Relaxed surfaces of LuFeO3 (Pnma)

Miller indices refer to the conventional cell with roughly a = 5.5 Å, b = 7.5 Å, c = 5.2 Å. A slab's termination, or an adsorbate's site, needn't be the most stable one. Unless it was free, the lattice is the bulk crystal's, which may come from another functional.

A (121) slab (16 Fe, 16 Lu and 48 O atoms), relaxed in r2SCAN:
80
Lattice="7.5982 0 0 -0.5166 10.7056 0 0 0 25.5339" pbc="T T F"
O 6.761 9.172 7.648
O 3.726 1.869 7.855
O -0.119 3.436 7.887
O 3.905 7.132 7.979
O 2.026 5.058 8.117
Lu 1.951 2.885 8.573
Lu 5.594 2.835 8.678
Fe 0.218 5.155 8.7
Fe -0.323 10.51 8.697
Fe 4.003 0.252 8.795
O 1.742 10.113 8.811
O 5.962 0.665 8.902
Fe 3.724 5.487 8.877
Lu 5.75 7.83 8.877
Lu 2.188 8 9.043
O 5.72 5.2 9.113
O 0.239 7.007 9.365
O 0.896 1.489 9.846
O 4.162 9.121 9.81
O 3.54 3.719 9.862
O 0.616 4.298 10.428
O 3.107 6.478 10.423
O 7.032 9.588 10.417
O 3.8 0.925 10.624
O 5.962 2.702 10.819
Lu 5.866 0.18 11.134
Lu 1.891 0.042 11.211
O 5.718 7.24 11.209
Fe 0.307 2.599 11.439
Lu 6.215 5.085 11.363
Fe -0.065 7.93 11.396
O 1.852 8.587 11.367
Fe 4.067 2.685 11.489
Fe 3.916 7.989 11.454
Lu 2.237 5.042 11.776
O 2.177 2.737 12.141
O -0.04 0.919 12.382
O 4.353 4.499 12.374
O 0.504 6.294 12.359
O 4.442 9.518 12.585
O 7.214 3.811 12.949
O 4.614 1.705 13.152
O 3.553 7.036 13.175
O -0.296 8.831 13.16
O 1.881 10.592 13.393
Lu 1.82 8.288 13.758
Fe -0.01 10.645 14.045
Fe 4.267 0.025 14.095
Fe 0.142 5.341 14.079
Fe 4.123 5.399 14.138
O 2.206 4.743 14.167
Lu 5.441 8.245 14.171
Lu 2.683 2.582 14.322
O 5.937 6.089 14.325
Lu 6.307 2.444 14.4
O 5.694 10.628 14.715
O 0.774 1.699 14.91
O 4.623 3.742 15.117
O 0.95 6.851 15.111
O 3.441 9.031 15.105
O 3.678 1.135 15.688
O -0.104 4.209 15.724
O 0.518 9.61 15.672
O 3.818 6.323 16.168
O 5.936 8.13 16.421
Lu 1.87 5.33 16.491
O 6.21 1.959 16.632
Fe 0.571 2.372 16.739
O 2.315 3.217 16.722
Lu 5.905 5.5 16.657
Fe 0.334 7.843 16.657
Fe 4.38 2.82 16.837
Fe 3.84 8.175 16.834
Lu 6.061 10.495 16.856
Lu 2.106 10.445 16.961
O 2.032 8.272 17.417
O 0.152 6.197 17.555
O 4.176 9.893 17.647
O 0.849 0.755 17.679
O 4.895 4.158 17.886

A (100) slab (8 Fe, 8 Lu and 24 O atoms), relaxed in r2SCAN:
40
Lattice="5.1868 0 0 0 7.5594 0 0 0 25.7101" pbc="T T F"
O 1.77 3.938 7.861
O 1.77 7.401 7.861
O 4.607 5.67 8.358
Lu 2.447 1.89 8.471
O 0.376 1.89 8.842
Fe 0.108 3.927 8.777
Fe 0.108 7.413 8.777
Lu 2.558 5.671 8.936
O 3.608 0.463 9.769
O 3.608 3.317 9.77
O 0.948 4.26 10.467
O 0.949 7.077 10.467
Lu 5.003 1.891 11.034
O 3.241 5.67 11.149
Fe 2.6 3.821 11.435
Fe 2.6 7.518 11.436
O 1.94 1.89 11.619
Lu 0.088 5.67 11.959
O 4.18 0.471 12.546
O 4.179 3.309 12.546
O 1.586 4.25 13.164
O 1.585 7.089 13.164
Lu 2.681 1.89 13.751
O 4.534 5.67 14.091
Fe 0.006 0.041 14.275
Fe 0.007 3.738 14.274
O 0.648 1.89 14.561
Lu 2.41 5.671 14.676
O 3.542 0.48 15.243
O 3.542 3.298 15.244
O 1.014 4.243 15.941
O 1.015 7.097 15.941
Lu 5.152 1.891 16.774
Fe 2.702 0.147 16.933
Fe 2.702 3.634 16.933
O 2.97 5.67 16.869
Lu 5.04 5.67 17.239
O 2.013 1.891 17.352
O 4.363 0.158 17.849
O 4.363 3.622 17.849

A (001) slab (8 Fe, 8 Lu and 24 O atoms), relaxed in r2SCAN:
40
Lattice="5.5524 0 0 0 7.5594 0 0 0 26.9253" pbc="T T F"
O 4.637 0.082 8.728
O 4.639 3.693 8.73
O 2.358 5.667 8.851
Lu 0.195 5.668 9.189
Lu 0.106 1.886 9.497
Fe 2.925 3.859 9.524
Fe 2.923 7.477 9.524
O 2.321 1.889 9.655
O 0.95 4.223 10.618
O 0.951 7.118 10.615
O 3.551 4.126 11.285
O 3.554 7.208 11.282
O 5.055 1.889 11.476
Lu 2.145 5.669 12.027
Fe 5.322 3.814 12.158
Fe 5.323 7.525 12.158
Lu 2.947 1.89 12.259
O 0.03 5.67 12.817
O 1.428 0.531 13.185
O 1.428 3.248 13.187
O 4.204 0.532 13.738
O 4.204 3.249 13.741
O 2.806 5.669 14.109
Lu 0.171 1.89 14.666
Fe 2.547 3.815 14.768
Fe 2.546 7.525 14.767
Lu 4.922 5.671 14.899
O 2.279 1.89 15.45
O 0.778 4.131 15.643
O 0.775 7.213 15.641
O 3.727 4.221 16.311
O 3.726 7.117 16.307
O 5.097 1.891 17.27
Lu 2.882 1.894 17.428
Fe 0.147 3.862 17.401
Fe 0.148 7.48 17.401
Lu 2.971 5.671 17.736
O 5.134 5.672 18.074
O 1.863 0.086 18.195
O 1.86 3.698 18.198

A (120) slab (16 Fe, 16 Lu and 48 O atoms), relaxed in r2SCAN:
80
Lattice="5.1868 0 0 0 13.4335 0 0 0 27.3118" pbc="T T F"
O 4.351 0.974 7.701
O 1.156 8.015 7.973
O 3.302 5.648 8.088
Lu 5.098 12.495 8.109
O 3.877 10.626 8.161
Fe 5.116 2.504 8.372
O 1.96 12.75 8.377
Fe 5.091 9.263 8.451
Lu 0.07 6.141 8.557
O 0.865 4.099 8.674
O 3.592 3.023 9.341
Fe 2.604 4.693 9.473
O 1.071 10.312 9.538
Lu 2.762 0.974 9.58
O 4.389 7.935 9.645
Fe 2.675 11.428 9.62
O 0.706 1.623 9.931
Lu 2.318 8.361 9.905
O 4.245 12.663 10.02
O 1.554 6.4 10.339
O 4.202 5.394 10.724
O 3.293 10.166 11.06
O 1.641 12.615 11.119
Lu 5.064 3.396 11.152
Fe 0.056 0.369 11.414
O 1.946 3.883 11.428
Fe 5.141 7.038 11.365
O 3.575 1.426 11.588
Lu 0.162 10.778 11.58
O 1.01 8.734 11.834
O 3.588 7.67 12.345
Lu 2.682 5.629 12.54
O 0.959 1.499 12.71
Fe 2.659 9.35 12.807
O 4.589 12.476 12.769
Fe 2.561 2.635 12.86
O 0.632 6.196 13.013
O 4.155 3.805 13.095
Lu 2.529 13.042 13.095
O 1.672 11.015 13.47
O 4.265 9.976 13.843
O 1.561 3.753 14.217
Lu 5.122 7.949 14.219
O 3.226 1.362 14.299
Fe 5.154 4.922 14.453
O 1.996 8.515 14.544
Fe 0.065 11.641 14.506
O 3.552 6.059 14.603
Lu 0.089 1.929 14.772
O 0.995 13.321 14.968
O 3.603 12.257 15.479
O 0.981 6.132 15.724
Lu 2.755 10.213 15.734
Fe 2.548 0.519 15.948
O 4.539 3.674 15.883
Fe 2.649 7.189 15.899
Lu 2.47 4.161 16.16
O 4.234 8.376 16.194
O 0.699 10.826 16.253
O 1.609 2.163 16.588
O 4.148 1.157 16.974
O 1.652 8.329 17.293
O 3.299 5.934 17.381
Lu 4.912 12.63 17.408
Lu 0.168 6.584 17.732
Fe 0.081 9.563 17.693
O 1.796 13.056 17.667
Fe 0.01 2.865 17.839
O 3.664 10.68 17.776
O 0.999 4.534 17.971
O 3.458 3.459 18.638
Lu 2.663 1.417 18.756
Fe 2.522 5.054 18.94
O 4.553 8.241 18.936
Fe 2.497 11.728 18.862
O 0.708 1.909 19.224
Lu 2.504 8.497 19.204
O 1.283 10.365 19.151
O 3.749 12.977 19.34
O 1.757 6.584 19.61
